Relaxed structures: Fm-3m LaS(100) on I4/mmm Ca4Bi2O(001)

5 cells of LaS(100) on 4 of Ca4Bi2O(001), with [031] along [010]; the film is strained by +1.8% and +1.8% in the plane and −0.5% along its normal. The learned potential PET-MAD placed the film on the substrate, for up to three pairs of terminations. DFT then relaxed up to 6 Å on each side of the interface, with the rest of the substrate held and the rest of the film rigid, and the same atoms of each slab alone.

The interface (24 Bi, 48 Ca, 20 La, 12 O and 20 S atoms), relaxed in r2SCAN+rVV10:
124
Lattice="9.4436 0 0 0 9.4436 0 0 0 48" pbc="T T F"
Ca 4.719 0 7.214
Ca 9.441 0 7.214
Ca 4.719 4.722 7.214
Ca 9.441 4.722 7.214
Bi 2.355 2.361 7.358
Bi 7.077 2.361 7.358
Bi 2.355 7.083 7.358
Bi 7.077 7.083 7.358
Ca 2.358 -0.001 9.739
Ca 7.08 -0.001 9.739
Ca 0 2.36 9.741
Ca 4.721 2.36 9.741
Ca 2.358 4.721 9.739
O 4.721 4.72 9.676
Ca 7.08 4.721 9.739
O 9.442 4.72 9.676
Ca 0 7.082 9.741
Ca 4.721 7.082 9.741
O 4.721 9.442 9.676
O 9.442 9.442 9.676
Bi 2.361 2.361 12.059
Bi 7.083 2.361 12.059
Bi 2.361 7.083 12.059
Bi 7.083 7.083 12.059
Ca 0 0 12.43
Ca 4.722 0 12.43
Ca 0 4.722 12.43
Ca 4.722 4.722 12.43
Ca 2.361 2.361 15.288
Ca 7.083 2.361 15.288
Ca 2.361 7.083 15.288
Ca 7.083 7.083 15.288
Bi 0 0 15.659
Bi 4.722 0 15.659
Bi 0 4.722 15.659
Bi 4.722 4.722 15.659
Ca 2.361 0 17.976
Ca 7.083 0 17.976
Ca 0 2.361 17.976
O 2.361 2.361 17.976
Ca 4.722 2.361 17.976
O 7.083 2.361 17.976
Ca 2.361 4.722 17.976
Ca 7.083 4.722 17.976
Ca 0 7.083 17.976
O 2.361 7.083 17.976
Ca 4.722 7.083 17.976
O 7.083 7.083 17.976
Bi 0 0 20.292
Bi 4.722 0 20.292
Bi 0 4.722 20.292
Bi 4.722 4.722 20.292
Ca 2.361 2.361 20.663
Ca 7.083 2.361 20.663
Ca 2.361 7.083 20.663
Ca 7.083 7.083 20.663
Ca 0 0 23.521
Ca 4.722 0 23.521
Ca 0 4.722 23.521
Ca 4.722 4.722 23.521
Bi 2.361 2.361 23.892
Bi 7.083 2.361 23.892
Bi 2.361 7.083 23.892
Bi 7.083 7.083 23.892
O -0.001 4.728 26.052
O 4.725 4.713 26.054
Ca 0.022 2.417 26.191
Ca 4.721 2.391 26.189
Ca 2.362 4.721 26.231
Ca 7.085 4.721 26.171
Ca 4.702 7.024 26.192
Ca 0.004 7.05 26.19
Ca 2.362 9.443 26.199
Ca 7.085 9.442 26.17
O 0.002 0.014 26.294
O 4.723 9.427 26.294
Bi 7.143 2.369 28.532
Bi 7.028 7.066 28.535
Bi 2.437 2.384 28.615
Bi 2.288 7.059 28.614
Ca 9.423 0.087 28.672
Ca 4.75 9.353 28.666
Ca 4.826 4.55 29.051
Ca 9.347 4.884 29.051
S 5.184 3.873 31.839
S 8.999 5.517 31.84
La 7.94 2.737 31.964
La 2.368 4.687 32.018
La 6.243 6.655 31.967
S 7.093 9.418 31.966
La 4.147 1.08 32.098
S 1.316 1.798 32.074
S 3.424 7.583 32.08
La 0.595 8.306 32.092
La 5.184 3.759 34.841
La 9.001 5.625 34.841
S 4.26 0.912 34.939
La 1.419 1.855 34.949
S 8.024 2.8 34.888
S 2.371 4.692 34.906
S 6.163 6.583 34.889
S 0.484 8.471 34.937
La 7.093 9.413 34.912
La 3.325 7.527 34.951
S 1.425 1.859 37.839
S 5.202 3.748 37.839
S 8.98 5.637 37.839
S 3.313 7.526 37.839
S 7.091 9.414 37.839
La 4.261 0.913 37.85
La 8.039 2.802 37.85
La 2.373 4.691 37.85
La 6.15 6.58 37.85
La 0.484 8.468 37.85
La 1.426 1.857 40.622
La 5.203 3.746 40.622
La 8.981 5.634 40.622
La 3.315 7.523 40.622
La 7.092 9.412 40.622
S 4.26 0.914 40.863
S 8.037 2.803 40.863
S 2.371 4.692 40.863
S 6.149 6.58 40.863
S 0.483 8.469 40.863

The strained slab of Fm-3m LaS(100) alone (20 La and 20 S atoms), relaxed in r2SCAN+rVV10:
40
Lattice="9.4436 0 0 0 9.4436 0 0 0 22.4" pbc="T T F"
S 1.428 1.855 6.704
S 5.206 3.744 6.704
S 8.983 5.632 6.704
S 3.317 7.521 6.704
S 7.094 9.41 6.704
La 4.261 0.91 6.943
La 8.039 2.799 6.943
La 2.373 4.688 6.943
La 6.15 6.577 6.943
La 0.484 8.465 6.943
La 1.429 1.855 9.719
La 5.206 3.744 9.719
La 8.984 5.632 9.719
La 3.317 7.521 9.719
La 7.095 9.41 9.719
S 4.262 0.91 9.751
S 8.039 2.799 9.751
S 2.373 4.688 9.751
S 6.151 6.577 9.751
S 0.484 8.465 9.751
S 1.427 1.855 12.646
S 5.205 3.744 12.646
S 8.982 5.632 12.646
S 3.316 7.521 12.646
S 7.093 9.41 12.646
La 4.263 0.909 12.658
La 8.041 2.798 12.658
La 2.375 4.686 12.658
La 6.152 6.575 12.658
La 0.486 8.464 12.658
La 1.428 1.853 15.429
La 5.206 3.741 15.429
La 8.983 5.63 15.429
La 3.317 7.519 15.429
La 7.094 9.408 15.429
S 4.262 0.91 15.67
S 8.04 2.799 15.67
S 2.374 4.687 15.67
S 6.151 6.576 15.67
S 0.485 8.465 15.67
